Relaxed point defects in Cu2CdSnTe2S2 (C2)

Each is one defect in a periodic cell, named by the atoms that it adds and removes. Nearby atoms may have rearranged, and its site needn't be the most stable one. Unless it was free, the lattice is the bulk crystal's, which may come from another functional.

One S vacancy (Cd6Cu12S11Sn6Te12, charge -2), loosely relaxed in r2SCAN:
47
Lattice="-3.8516 8.8463 -5.3339 3.8516 8.8463 5.3339 5.2548 0 -10.6106" pbc="T T T"
S 2.52 7.31 -13.902
Cu 2.794 8.878 -12.308
Te 0.947 10.515 -11.471
Cd 5.229 11.719 -10.545
Cd 5.271 17.471 -10.399
Cd 4.918 5.456 -10.325
Te 2.918 7.465 -10.084
Te 3.145 13.414 -9.845
Cu 1.226 11.751 -9.17
Cu 1.182 5.808 -9.057
S -0.471 7.375 -8.631
S 5.966 10.279 -8.531
Sn 4.107 3.463 -8.298
Sn 3.9 8.996 -8.006
Sn 3.922 15.405 -7.766
S 1.874 4.332 -7.462
S 1.86 10.325 -7.471
Cu 0.219 8.793 -6.977
Cu 6.608 11.698 -6.835
Cu 7.043 6.381 -6.231
Te 4.761 7.401 -5.898
Te -1.664 10.278 -5.933
Te 4.754 13.266 -5.918
Cd 2.67 17.542 -5.497
Cd 2.677 5.556 -5.387
Cd 2.602 11.625 -5.347
Te 0.62 7.374 -4.778
Te 6.901 10.283 -4.651
Te 0.438 13.379 -4.728
Cu -0.706 11.37 -3.866
Cu -1.162 5.771 -3.743
Cu 4.959 8.851 -3.701
S 3.342 4.306 -3.239
S 3.275 10.316 -3.234
Sn 1.26 3.065 -2.651
Sn 1.347 8.881 -2.56
Sn 1.358 14.969 -2.628
S -0.8 4.313 -2.052
S 5.178 7.471 -1.964
S -0.653 10.255 -1.988
Cu 3.731 5.819 -1.616
Cu 4.038 11.719 -1.641
Te 2.222 13.281 -0.606
Te 1.84 7.156 -0.41
Te 4.29 10.319 0.561
Cu 2.383 8.827 1.503
S 3.231 7.531 3.222

One Te vacancy (Cd6Cu12S12Sn6Te11, charge -2), relaxed in r2SCAN:
47
Lattice="-3.8516 8.8463 -5.3339 3.8516 8.8463 5.3339 5.2548 0 -10.6106" pbc="T T T"
S 2.301 7.449 -13.848
Cu 3.271 8.695 -12.337
Cd 5.05 5.719 -10.569
Cd 5.195 11.646 -10.535
Te 2.665 12.701 -10.47
Cd 5.186 17.526 -10.52
Te 2.946 7.596 -10.085
Cu 1.291 5.812 -9.091
S 5.856 4.35 -8.617
S -0.442 7.303 -8.517
S 6.076 10.317 -8.519
Cu 1.259 11.979 -8.528
Sn 3.834 14.927 -8.461
Sn 3.987 9.074 -7.956
Sn 4.098 2.747 -7.523
S 1.975 4.346 -7.48
S 1.887 10.286 -7.263
Cu 6.602 5.792 -6.965
Cu 0.165 8.805 -6.895
Cu 6.592 11.849 -6.878
Te 4.733 13.473 -6.078
Te 4.861 7.407 -5.887
Te -1.681 10.344 -5.916
Cd 2.71 5.65 -5.457
Cd 2.733 11.731 -5.263
Cd 2.409 17.198 -5.234
Te 0.587 7.379 -4.764
Te 7 10.48 -4.685
Te 0.452 13.34 -4.725
Cu -1.47 11.821 -3.757
Cu -1.321 5.962 -3.731
Cu 5.147 8.945 -3.744
S 3.33 4.469 -3.189
S 3.411 10.357 -3.198
Sn 1.375 9.05 -2.683
Sn 1.291 3.18 -2.58
Sn 1.281 14.909 -2.603
S -0.635 10.402 -2.157
S -0.793 4.442 -2.128
S 5.638 7.447 -2.09
Cu 4.004 5.943 -1.564
Cu 4.073 11.845 -1.589
Te 2.048 7.406 -0.547
Te 2.153 13.307 -0.52
Te 4.4 10.399 0.601
Cu 2.531 8.828 1.626
S 3.067 7.315 3.28

One Cu vacancy (Cd6Cu11S12Sn6Te12, charge -1), relaxed in r2SCAN:
47
Lattice="-3.8516 8.8463 -5.3339 3.8516 8.8463 5.3339 5.2548 0 -10.6106" pbc="T T T"
S 2.162 7.36 -13.859
Cu 2.863 8.822 -12.234
Te 0.96 10.363 -11.253
Cd 5.237 5.713 -10.606
Te 3.1 13.296 -10.055
Te 3.064 7.425 -10.029
Cu 1.223 5.869 -9.029
Cu 1.228 11.77 -9.045
S -0.48 7.349 -8.554
S 5.933 4.46 -8.514
S 6.012 10.303 -8.52
Sn 3.95 3.177 -7.969
Sn 3.937 9.044 -7.953
Sn 3.957 14.918 -7.981
S 1.853 4.396 -7.394
S 1.864 10.301 -7.399
Cu 6.633 5.904 -6.907
Cu 0.106 8.856 -6.929
Cu 6.667 11.776 -6.883
Te 4.794 7.433 -5.871
Te -1.631 10.452 -5.87
Te 4.787 13.298 -5.89
Cd 2.623 5.716 -5.315
Cd 2.559 11.65 -5.29
Cd 2.642 17.512 -5.317
Te 0.465 7.414 -4.726
Te 6.96 10.355 -4.683
Te 0.34 13.228 -4.668
Cu -1.397 5.882 -3.723
Cu 5.085 8.828 -3.674
S 3.385 4.409 -3.229
S 3.36 10.286 -3.223
Sn 1.342 3.101 -2.654
Sn 1.296 14.897 -2.713
Sn 1.318 8.988 -2.619
S -0.73 4.393 -2.109
S 5.735 7.323 -2.063
S -0.687 10.25 -2.103
Cu 3.994 11.771 -1.601
Cu 4.087 5.799 -1.518
Te 2.204 7.371 -0.571
Te 2.152 13.324 -0.593
Cd 0.011 11.564 -0.053
Cd 0.086 17.567 -0.021
Te 4.305 10.356 0.591
Cu 2.455 8.816 1.62
S 3.12 7.362 3.268

One Cd vacancy (Cd5Cu12S12Sn6Te12, charge -2), loosely relaxed in r2SCAN:
47
Lattice="-3.8516 8.8463 -5.3339 3.8516 8.8463 5.3339 5.2548 0 -10.6106" pbc="T T T"
S 2.161 7.358 -13.843
Cu 2.857 8.757 -12.135
Te 0.971 10.331 -11.232
Te 3.316 7.251 -10.057
Te 3.087 13.329 -10.014
Cu 1.344 5.933 -9.042
Cu 1.208 11.783 -9.045
S 6.029 4.457 -8.565
S -0.428 7.34 -8.567
S 5.984 10.282 -8.511
Sn 4.057 3.188 -7.968
Sn 3.9 8.969 -8.036
Sn 3.936 14.936 -7.925
S 1.919 4.395 -7.398
S 1.883 10.314 -7.402
Cu 6.645 5.866 -6.908
Cu 0.172 8.835 -6.934
Cu 6.697 11.779 -6.923
Te 4.789 7.443 -5.898
Te -1.694 10.381 -5.945
Te 4.808 13.31 -5.884
Cd 2.629 5.722 -5.305
Cd 2.63 11.625 -5.305
Cd 2.628 17.522 -5.305
Te 0.463 7.438 -4.714
Te 6.951 10.379 -4.666
Te 0.444 13.307 -4.727
Cu -1.391 5.858 -3.703
Cu 5.084 8.833 -3.675
Cu -1.445 11.779 -3.687
S 3.336 4.395 -3.211
S 3.373 10.312 -3.207
Sn 1.322 14.938 -2.677
Sn 1.199 3.187 -2.641
Sn 1.357 8.968 -2.566
S -0.727 10.282 -2.098
S -0.772 4.453 -2.044
S 5.684 7.338 -2.043
Cu 3.91 5.934 -1.568
Cu 4.047 11.783 -1.565
Te 1.939 7.256 -0.559
Te 2.167 13.329 -0.598
Cd 0.002 11.604 0
Cd 0.002 17.52 0.001
Te 4.285 10.332 0.623
Cu 2.398 8.757 1.521
S 3.095 7.361 3.232

One Sn vacancy (Cd6Cu12S12Sn5Te12, charge -4), relaxed in r2SCAN:
47
Lattice="-3.8516 8.8463 -5.3339 3.8516 8.8463 5.3339 5.2548 0 -10.6106" pbc="T T T"
S 2.172 7.398 -13.862
Cu 2.639 8.923 -12.167
Te 0.834 10.603 -11.477
Cd -1.046 8.8 -10.688
Cd 5.166 11.593 -10.604
Cd 5.215 5.504 -10.361
Te 3.081 7.382 -10.065
Te 3.011 13.31 -10.013
Cu 1.146 11.652 -9.151
Cu 1.209 5.869 -8.989
S -0.495 7.377 -8.575
S 5.99 10.296 -8.509
S 6.045 4.319 -8.409
Sn 3.941 8.971 -7.961
Sn 3.94 14.961 -7.96
S 1.837 4.321 -7.509
S 1.894 10.297 -7.41
Cu 6.689 5.868 -6.936
Cu 0.18 8.818 -6.916
Cu 6.727 11.645 -6.766
Te 4.803 7.377 -5.861
Te -1.664 10.354 -5.911
Te 4.87 13.308 -5.907
Cd 2.663 5.51 -5.558
Cd 2.715 11.591 -5.314
Cd 8.931 8.803 -5.23
Te 0.532 7.367 -4.734
Te 0.537 13.29 -4.749
Te 7.045 10.601 -4.441
Cu 5.24 8.918 -3.76
Cu -1.396 5.892 -3.706
Cu -1.392 11.788 -3.695
S 3.38 4.405 -3.244
S 3.412 10.271 -3.209
Sn 1.313 3.148 -2.655
Sn 1.314 9.026 -2.654
Sn 1.316 14.947 -2.655
S -0.753 4.403 -2.065
S 5.709 7.399 -2.059
S -0.783 10.271 -2.098
Cu 4.025 5.892 -1.598
Cu 4.021 11.788 -1.61
Te 2.091 7.362 -0.577
Te 2.091 13.29 -0.558
Te 4.293 10.35 0.601
Cu 2.446 8.813 1.6
S 3.128 7.382 3.265

One Sn vacancy (Cd6Cu12S12Sn5Te12, charge -3, atomic moments summing to 0.8 μB), loosely relaxed in r2SCAN:
47
Lattice="-3.8516 8.8463 -5.3339 3.8516 8.8463 5.3339 5.2548 0 -10.6106" pbc="T T T"
S 2.168 7.394 -13.871
Cu 2.627 8.92 -12.182
Te 0.825 10.601 -11.495
Cd -1.028 8.808 -10.707
Cd 5.174 11.576 -10.595
Cd 5.197 5.521 -10.386
Te 3.061 7.392 -10.057
Te 3.036 13.305 -10.015
Cu 1.175 11.661 -9.173
Cu 1.189 5.876 -8.962
S -0.5 7.395 -8.579
S 5.992 10.293 -8.494
S 6.083 4.335 -8.436
Sn 3.941 8.967 -7.96
Sn 3.941 14.949 -7.959
S 1.799 4.335 -7.483
S 1.89 10.295 -7.429
Cu 6.695 5.879 -6.961
Cu 0.177 8.827 -6.913
Cu 6.703 11.655 -6.75
Te 4.822 7.392 -5.862
Te -1.687 10.348 -5.915
Te 4.846 13.302 -5.907
Cd 2.685 5.524 -5.535
Cd 2.708 11.574 -5.325
Cd 8.912 8.809 -5.211
Te 0.524 13.294 -4.751
Te 0.537 7.352 -4.743
Te 7.059 10.599 -4.427
Cu -1.389 5.894 -3.702
Cu 5.256 8.92 -3.737
Cu -1.354 11.793 -3.684
S 3.388 4.388 -3.246
S 3.413 10.256 -3.214
Sn 1.314 3.144 -2.655
Sn 1.314 9 -2.654
Sn 1.315 14.943 -2.655
S -0.762 4.386 -2.064
S -0.784 10.255 -2.094
S 5.714 7.394 -2.048
Cu 4.017 5.893 -1.606
Cu 3.981 11.794 -1.621
Te 2.091 7.35 -0.566
Te 2.102 13.296 -0.557
Te 4.315 10.347 0.607
Cu 2.452 8.825 1.602
S 3.129 7.397 3.27

One interstitial S atom (Cd6Cu12S13Sn6Te12, charge -2), loosely relaxed in r2SCAN:
49
Lattice="-3.8516 8.8463 -5.3339 3.8516 8.8463 5.3339 5.2548 0 -10.6106" pbc="T T T"
S 2.175 7.288 -13.798
Cu 2.534 8.602 -11.994
Te 0.751 10.3 -11.127
Te 3.092 13.286 -10.059
Te 3.09 7.257 -9.897
Cu 1.231 11.772 -9.046
Cu 1.172 5.784 -8.937
S 6.092 4.365 -8.512
S -0.536 7.242 -8.505
S 6.026 10.335 -8.495
Sn 3.966 9.05 -7.975
Sn 3.993 14.842 -7.969
Sn 4.001 3.14 -7.915
S 1.881 10.273 -7.415
S 1.918 4.373 -7.321
Cu 6.724 5.876 -6.928
Cu 0.184 8.736 -6.9
Cu 6.731 11.843 -6.896
Te 4.874 7.419 -5.927
Te -1.538 10.423 -5.917
Te 4.8 13.271 -5.841
Cd 2.583 5.889 -5.357
Cd -3.608 8.643 -5.307
Cd 2.776 11.406 -5.27
Cd 2.489 17.401 -5.2
Te -0.041 14.07 -5.074
Te 7.228 10.427 -4.777
Te 0.494 7.571 -4.616
Cu 5.435 8.833 -3.842
Cu -1.3 5.901 -3.731
S 0.932 11.804 -3.613
Cu -1.418 11.526 -3.534
S 3.382 4.455 -3.349
S 3.813 10.226 -3.236
Sn 1.322 9.535 -2.661
Sn 1.216 14.769 -2.705
Sn 1.349 3.179 -2.625
S 5.911 7.438 -2.165
Cu 4.046 6.199 -2.091
S -0.673 4.491 -2.04
S -1.116 10.089 -1.794
Cu 4.067 11.717 -1.539
Te 2.228 7.636 -0.695
Te 2.212 13.279 -0.503
Cd 0.005 11.547 -0.069
Cd 0.19 5.82 0.043
Te 4.258 10.369 0.694
Cu 2.424 8.788 1.713
S 3.161 7.382 3.349

One interstitial S atom (Cd6Cu12S13Sn6Te12, charge -1, atomic moments summing to 0.7 μB), loosely relaxed in r2SCAN:
49
Lattice="-3.8516 8.8463 -5.3339 3.8516 8.8463 5.3339 5.2548 0 -10.6106" pbc="T T T"
S 2.182 7.3 -13.81
Cu 2.614 8.653 -12.036
Te 0.845 10.315 -11.141
Te 3.103 13.284 -10.052
Te 3.069 7.279 -9.919
Cu 1.171 5.803 -8.951
Cu 1.24 11.791 -9.027
S 6.052 4.36 -8.484
S -0.526 7.268 -8.516
S 6.029 10.322 -8.498
Sn 3.974 9.028 -7.977
Sn 3.999 14.854 -7.975
Sn 3.97 3.123 -7.896
S 1.885 10.271 -7.431
S 1.9 4.384 -7.334
Cu 6.707 5.884 -6.914
Cu 0.182 8.772 -6.924
Cu 6.726 11.821 -6.904
Te 4.863 7.411 -5.915
Te -1.574 10.418 -5.919
Te 4.814 13.281 -5.863
Cd 2.592 5.852 -5.347
Cd -3.678 8.679 -5.28
Cd 2.857 11.385 -5.337
Cd 2.56 17.449 -5.219
Te -0.15 13.965 -4.98
Te 0.491 7.538 -4.654
Te 7.134 10.409 -4.737
Cu 5.387 8.783 -3.776
Cu -1.312 5.899 -3.734
S 1.038 11.856 -3.683
Cu -1.324 11.666 -3.559
S 3.373 4.443 -3.33
S 3.796 10.22 -3.201
Sn 1.348 9.473 -2.733
Sn 1.216 14.824 -2.684
Sn 1.341 3.162 -2.645
S -0.69 4.467 -2.063
S 5.882 7.381 -2.094
Cu 4.027 6.126 -1.974
S -1.026 10.13 -1.859
Cu 4.075 11.733 -1.534
Te 2.155 7.597 -0.674
Te 2.214 13.302 -0.522
Cd 0.113 5.772 0.035
Cd 0.02 11.569 -0.038
Te 4.285 10.35 0.678
Cu 2.446 8.801 1.696
S 3.135 7.413 3.364

One interstitial S atom (Cd6Cu12S13Sn6Te12, charge -3, atomic moments summing to 0.8 μB), loosely relaxed in r2SCAN:
49
Lattice="-3.8516 8.8463 -5.3339 3.8516 8.8463 5.3339 5.2548 0 -10.6106" pbc="T T T"
S 2.155 7.275 -13.791
Cu 2.613 8.63 -12.037
Te 0.816 10.242 -11.115
Te 3.149 13.317 -10.04
Te 3.165 7.31 -9.9
Cu 1.294 11.788 -9.084
Cu 1.247 5.867 -8.927
S 6.076 10.343 -8.524
S 5.971 4.283 -8.433
S -0.37 7.347 -8.408
Sn 4.008 9.107 -7.966
Sn 3.928 3.05 -7.857
Sn 3.971 14.858 -7.915
S 1.879 4.359 -7.369
S 1.934 10.366 -7.394
Cu 6.633 5.833 -6.925
Cu 6.735 11.808 -6.899
Cu 0.331 8.826 -6.842
Te 4.846 7.449 -5.908
Te -1.688 10.117 -5.87
Te 4.847 13.31 -5.816
Cd 2.552 5.888 -5.452
Cd 2.852 11.469 -5.261
Cd 2.503 17.473 -5.02
Te 7.159 10.338 -4.747
Te 0.505 7.565 -4.568
Cu -1.305 5.889 -3.706
Cu 5.367 8.769 -3.715
Cu -1.388 11.574 -3.657
S 0.937 11.814 -3.693
S 3.478 4.503 -3.537
S 3.809 10.272 -3.169
Sn 1.276 14.706 -3.036
Sn 1.351 9.569 -2.703
Sn 1.518 3.374 -2.319
Cu 4.017 6.168 -2.06
S -0.734 4.508 -1.979
S 5.876 7.402 -1.989
S -1.052 10.154 -1.825
Cu 4.047 11.753 -1.436
Te 2.237 7.724 -0.722
Te 2.191 13.407 -0.589
Te 3.096 4.746 -0.127
Cd 0.104 11.634 -0.071
Cd 0.059 17.243 -0.067
Cd 0.218 5.818 0.055
Te 4.382 10.516 0.854
Cu 2.559 8.842 1.646
S 3.077 7.265 3.206

One interstitial Te atom (Cd6Cu12S12Sn6Te13, charge -2), loosely relaxed in r2SCAN:
49
Lattice="-3.8516 8.8463 -5.3339 3.8516 8.8463 5.3339 5.2548 0 -10.6106" pbc="T T T"
S 2.115 7.235 -13.762
Cu 2.725 8.694 -12.156
Te 0.956 10.28 -11.184
Cd 4.942 11.584 -10.651
Cd 5.221 5.467 -10.554
Te 4.224 1.85 -10.548
Te 3.12 7.29 -9.98
Te 2.954 13.385 -9.965
Cu 1.171 5.964 -8.963
Cu 1.208 11.699 -9.034
S -0.583 7.421 -8.691
S 5.974 10.322 -8.659
S 6.223 4.367 -8.514
Sn 4.002 9.002 -7.966
Sn 3.967 14.702 -7.7
S 1.949 10.264 -7.41
Sn 4.075 3.921 -7.13
Cu 0.258 8.78 -7.085
Cu 6.778 11.782 -7.135
S 1.176 4.899 -7.02
Cu 6.749 5.893 -6.909
Te -1.541 10.268 -6.043
Te 4.996 7.613 -5.782
Te 4.987 13.02 -5.575
Cd 2.658 11.47 -5.266
Cd 2.789 5.837 -5.232
Te 0.478 7.435 -4.82
Te 0.507 13.19 -4.792
Cu -1.409 5.956 -3.891
Cu -1.353 11.637 -3.818
Cu 4.872 8.751 -3.459
Te 6.117 11.091 -3.321
S 3.377 4.365 -3.202
S 3.086 10.213 -3.065
Sn 1.336 14.859 -2.763
Sn 1.298 3.115 -2.69
Sn 1.061 8.908 -2.585
S -0.7 4.541 -2.282
S -0.936 10.227 -2.098
S 5.697 7.235 -1.999
Cu 3.788 11.878 -1.626
Cu 3.958 5.833 -1.547
Te 2.051 7.309 -0.559
Te 1.82 13.29 -0.557
Cd 6.39 8.769 -0.083
Cd 0.164 17.107 -0.026
Te 4.217 10.415 0.544
Cu 2.434 8.833 1.534
S 3.171 7.336 3.107

One interstitial Te atom (Cd6Cu12S12Sn6Te13, charge -1, atomic moments summing to 0.7 μB), loosely relaxed in r2SCAN:
49
Lattice="-3.8516 8.8463 -5.3339 3.8516 8.8463 5.3339 5.2548 0 -10.6106" pbc="T T T"
S 2.102 7.284 -13.735
Cu 2.72 8.746 -12.124
Te 0.946 10.313 -11.113
Te 4.288 1.852 -10.654
Cd 5.191 5.511 -10.571
Cd 5.052 11.635 -10.637
Te 3.087 7.318 -9.975
Te 3.003 13.384 -9.981
Cu 1.25 11.749 -8.994
Cu 1.183 5.902 -8.944
S -0.546 7.365 -8.659
S 5.983 10.302 -8.661
S 6.11 4.369 -8.497
Sn 3.989 9.022 -7.966
Sn 3.96 14.734 -7.733
S 1.95 10.284 -7.39
Sn 3.906 3.741 -7.257
Cu 6.788 11.811 -7.196
Cu 0.258 8.798 -7.109
S 1.42 4.77 -7.039
Cu 6.721 5.871 -6.926
Te -1.522 10.313 -6.06
Te 4.95 7.536 -5.82
Te 4.95 13.044 -5.659
Cd 2.638 11.489 -5.238
Cd 2.694 5.955 -5.133
Te 0.426 7.553 -4.774
Te 0.447 13.173 -4.779
Cu -1.409 6.019 -3.865
Cu -1.422 11.663 -3.772
Cu 4.8 8.634 -3.482
Te 6.122 10.878 -3.51
S 3.386 4.394 -3.231
S 3.106 10.226 -3.045
Sn 1.315 14.859 -2.786
Sn 1.313 3.144 -2.701
Sn 1.073 8.963 -2.519
S -0.694 4.569 -2.297
S -0.933 10.273 -2.055
S 5.693 7.209 -1.965
Cu 3.839 11.862 -1.553
Cu 3.948 5.813 -1.546
Te 1.941 13.348 -0.573
Te 2.061 7.305 -0.547
Cd 6.411 8.733 -0.049
Cd 0.2 17.09 -0.038
Te 4.236 10.381 0.577
Cu 2.431 8.806 1.551
S 3.155 7.31 3.123

One interstitial Cu atom (Cd6Cu13S12Sn6Te12, charge +1), loosely relaxed in r2SCAN:
49
Lattice="-3.8516 8.8463 -5.3339 3.8516 8.8463 5.3339 5.2548 0 -10.6106" pbc="T T T"
S 2.14 7.367 -13.882
Cu 2.793 8.804 -12.239
Te 0.959 10.351 -11.242
Cd 5.222 11.609 -10.607
Cd 5.247 17.556 -10.614
Te 3.084 7.388 -10.055
Te 3.064 13.312 -10.042
Cu 1.221 11.768 -9.07
Cu 1.228 5.883 -9.022
S -0.457 7.366 -8.574
S 6.021 4.401 -8.505
S 5.991 10.31 -8.532
Sn 3.957 3.131 -7.965
Sn 3.949 8.995 -7.999
Sn 3.938 14.939 -7.976
S 1.859 10.261 -7.474
S 1.9 4.412 -7.4
Cu 6.625 5.896 -6.878
Cu 0.156 8.82 -6.94
Cu 6.637 11.78 -6.913
Te 4.784 7.436 -5.88
Te -1.661 10.366 -5.916
Te 4.813 13.334 -5.898
Cd 2.694 11.589 -5.524
Cd 2.646 5.703 -5.302
Cd 2.63 17.54 -5.318
Te 0.45 7.396 -4.756
Te 6.933 10.399 -4.715
Te 0.477 13.321 -4.683
Cu 5.171 8.844 -3.705
Cu -1.389 11.759 -3.703
Cu -1.351 5.969 -3.572
S 3.389 4.392 -3.217
S 3.338 10.281 -3.236
Cu 2.065 12.184 -2.928
Sn 1.323 3.134 -2.656
Sn 1.282 8.943 -2.644
Sn 1.289 15.055 -2.629
S -0.748 4.387 -2.082
S 5.734 7.368 -2.062
S -0.751 10.264 -2.087
Cu 4.03 5.912 -1.659
Cu 4.094 11.763 -1.543
Te 2.19 7.385 -0.559
Te 2.15 13.354 -0.565
Cd 0.008 5.689 0.011
Te 4.294 10.36 0.616
Cu 2.434 8.84 1.617
S 3.04 7.398 3.263

One interstitial Cd atom (Cd7Cu12S12Sn6Te12, charge +2), loosely relaxed in r2SCAN:
49
Lattice="-3.8516 8.8463 -5.3339 3.8516 8.8463 5.3339 5.2548 0 -10.6106" pbc="T T T"
S 2.158 7.338 -13.862
Cu 2.795 8.838 -12.27
Te 0.968 10.362 -11.244
Cd 5.22 11.63 -10.649
Cd 5.262 17.586 -10.551
Te 3.122 7.388 -10.116
Te 3.062 13.313 -10.035
Cu 1.198 11.793 -9.085
Cu 1.347 5.951 -9.023
S -0.52 7.344 -8.56
S 5.937 10.337 -8.556
S 6.047 4.424 -8.516
Sn 4.008 3.129 -7.978
Sn 3.95 8.963 -8.029
Sn 3.906 14.97 -7.994
S 1.809 10.184 -7.58
S 1.965 4.43 -7.35
Cu 6.573 5.899 -6.851
Cu 0.143 8.763 -6.918
Cu 6.742 11.696 -6.918
Te 4.817 13.241 -5.962
Te 4.764 7.458 -5.869
Te -1.642 10.366 -5.906
Cd 2.66 11.316 -5.586
Cd 2.64 17.544 -5.336
Cd 2.651 5.741 -5.217
Te 0.461 7.411 -4.718
Te 6.915 10.383 -4.687
Te 0.513 13.336 -4.649
Cu -1.365 5.904 -3.67
Cu 5.104 8.842 -3.672
Cu -1.377 11.777 -3.712
Cd 3.2 13.143 -3.447
S 3.395 4.407 -3.167
S 3.375 10.292 -3.229
Sn 1.337 3.134 -2.64
Sn 1.293 9.004 -2.627
Sn 1.112 15.154 -2.537
S -0.741 4.384 -2.102
S 5.71 7.365 -2.052
S -0.744 10.294 -2.096
Cu 4.054 5.87 -1.535
Cu 4.129 11.715 -1.475
Te 2.187 7.404 -0.566
Te 2.146 13.372 -0.576
Cd 0.036 5.672 -0.019
Te 4.29 10.332 0.656
Cu 2.354 8.863 1.594
S 2.901 7.486 3.31

One interstitial Sn atom (Cd6Cu12S12Sn7Te12, charge +2), relaxed in r2SCAN:
49
Lattice="-3.8516 8.8463 -5.3339 3.8516 8.8463 5.3339 5.2548 0 -10.6106" pbc="T T T"
S 2.157 7.324 -13.887
Cu 2.786 8.776 -12.263
Te 0.969 10.324 -11.28
Cd 5.207 11.584 -10.636
Cd 5.25 17.568 -10.571
Te 3.012 7.31 -10.059
Te 3.042 13.283 -10.135
Cu 1.253 11.72 -9.133
S 6.068 4.406 -8.57
S 6.023 10.207 -8.644
S -0.663 7.438 -8.528
Cu 1.446 6.556 -8.158
Sn 3.98 8.948 -8.051
Sn 3.907 14.935 -8.093
Sn 4.034 3.16 -7.985
S 1.846 10.168 -7.577
S 2.037 4.484 -7.188
Cu 6.87 11.561 -7.045
Cu 6.606 5.882 -6.928
Cu 0.221 8.732 -6.893
Te 4.845 13.043 -6.293
Te 4.839 7.469 -5.89
Te -1.638 10.317 -5.925
Cd 2.536 11.35 -5.517
Cd 2.623 17.538 -5.421
Cd 2.757 5.832 -5.037
Te 0.472 7.389 -4.689
Te 6.909 10.403 -4.692
Te 0.473 13.276 -4.698
Cu -1.388 5.857 -3.691
Cu 5.093 8.839 -3.677
Cu -1.386 11.717 -3.732
Sn 3.7 13.44 -3.621
S 3.461 4.311 -3.16
S 3.36 10.285 -3.237
Sn 1.368 3.084 -2.67
Sn 1.294 9.007 -2.617
Sn 1.087 14.958 -2.533
S -0.696 4.344 -2.13
S 5.713 7.315 -2.095
S -0.77 10.253 -2.089
Cu 4.072 5.811 -1.559
Cu 4.045 11.778 -1.537
Te 2.187 7.329 -0.621
Te 2.124 13.317 -0.524
Cd -0.015 5.668 -0.037
Te 4.308 10.332 0.586
Cu 2.462 8.763 1.509
S 2.973 7.441 3.279

S in place of one Cu atom (Cd6Cu11S13Sn6Te12, charge +1), loosely relaxed in r2SCAN:
48
Lattice="-3.8516 8.8463 -5.3339 3.8516 8.8463 5.3339 5.2548 0 -10.6106" pbc="T T T"
S 2.194 7.327 -13.87
Cu 2.822 8.727 -12.195
Te 0.992 10.363 -11.254
Te 3.034 7.404 -9.973
Te 3.115 13.269 -10.038
Cu 1.226 11.765 -9.061
Cu 1.16 5.919 -8.961
S 5.653 4.742 -8.479
S -0.506 7.41 -8.524
S 6.031 10.301 -8.542
Sn 3.974 9.049 -7.963
Sn 4.002 14.896 -7.98
Sn 3.775 3.1 -7.941
S 1.743 4.377 -7.382
S 1.908 10.329 -7.408
Cu 0.307 8.776 -6.904
Cu 6.658 11.77 -6.911
Cu 6.667 5.962 -6.789
Te 4.775 7.427 -5.863
Te 4.867 13.336 -5.859
Te -1.558 10.392 -5.845
Cd 2.626 5.657 -5.342
Cd 2.707 11.629 -5.301
Cd 2.673 17.525 -5.332
Te 6.999 10.35 -4.758
Te 0.573 13.319 -4.801
Te 0.484 7.359 -4.722
Cu -1.388 5.838 -3.747
Cu 5.166 8.851 -3.704
S -2.311 11.88 -3.474
S 3.418 4.416 -3.231
S 3.43 10.265 -3.228
Sn 1.317 14.87 -2.715
Sn 1.388 3.114 -2.649
Sn 1.428 8.931 -2.648
S -0.721 4.354 -2.136
S 5.832 7.378 -2.106
S -0.631 10.061 -2.029
Cu 4.214 5.856 -1.617
Cu 3.947 11.712 -1.542
Te 2.307 7.351 -0.57
Te 2.136 13.297 -0.594
Cd -0.043 5.908 -0.259
Cd 0.01 11.547 -0.079
Cd 0.104 17.513 -0.016
Te 4.337 10.33 0.639
Cu 2.461 8.815 1.628
S 3.151 7.349 3.242

S in place of one Cd atom (Cd5Cu12S13Sn6Te12, charge +1, atomic moments summing to 0.8 μB), loosely relaxed in r2SCAN:
48
Lattice="-3.8516 8.8463 -5.3339 3.8516 8.8463 5.3339 5.2548 0 -10.6106" pbc="T T T"
S 2.114 7.407 -13.897
Cu 2.798 8.838 -12.237
Te 0.959 10.342 -11.246
Te 3.231 7.339 -10.142
Te 3.109 13.335 -9.974
S 5.063 4.85 -9.777
Cu 1.305 5.976 -9.075
Cu 1.189 11.793 -9.057
S -0.428 7.385 -8.565
S 6.013 10.261 -8.571
Sn 3.938 3.182 -8.142
S 6.307 4.336 -8.12
Sn 3.935 8.992 -8.034
Sn 3.919 14.976 -7.92
S 1.86 4.42 -7.454
S 1.887 10.297 -7.463
Cu 6.615 11.779 -6.982
Cu 0.158 8.879 -6.928
Cu 6.823 6.043 -6.729
Te 4.774 7.403 -5.919
Te -1.673 10.442 -5.924
Te 4.803 13.315 -5.894
Cd 2.632 11.592 -5.351
Cd 2.58 5.707 -5.346
Cd 2.631 17.539 -5.311
Te 6.883 10.306 -4.797
Te 0.499 13.346 -4.798
Te 0.454 7.448 -4.746
Cu -1.441 5.935 -3.737
Cu 5.075 8.829 -3.705
Cu -1.222 11.769 -3.673
S 3.324 4.404 -3.259
S 3.376 10.315 -3.232
Sn 1.363 14.934 -2.702
Sn 1.195 3.201 -2.642
Sn 1.378 8.963 -2.622
S -0.863 4.436 -2.178
S 5.657 7.381 -2.056
S -0.679 10.272 -2.07
Cu 3.92 5.943 -1.649
Cu 4.016 11.807 -1.606
Te 1.976 7.273 -0.573
Te 2.173 13.342 -0.601
Cd 0.012 11.638 -0.004
Cd 0.033 17.578 -0.05
Te 4.3 10.373 0.573
Cu 2.436 8.798 1.448
S 3.208 7.446 3.178
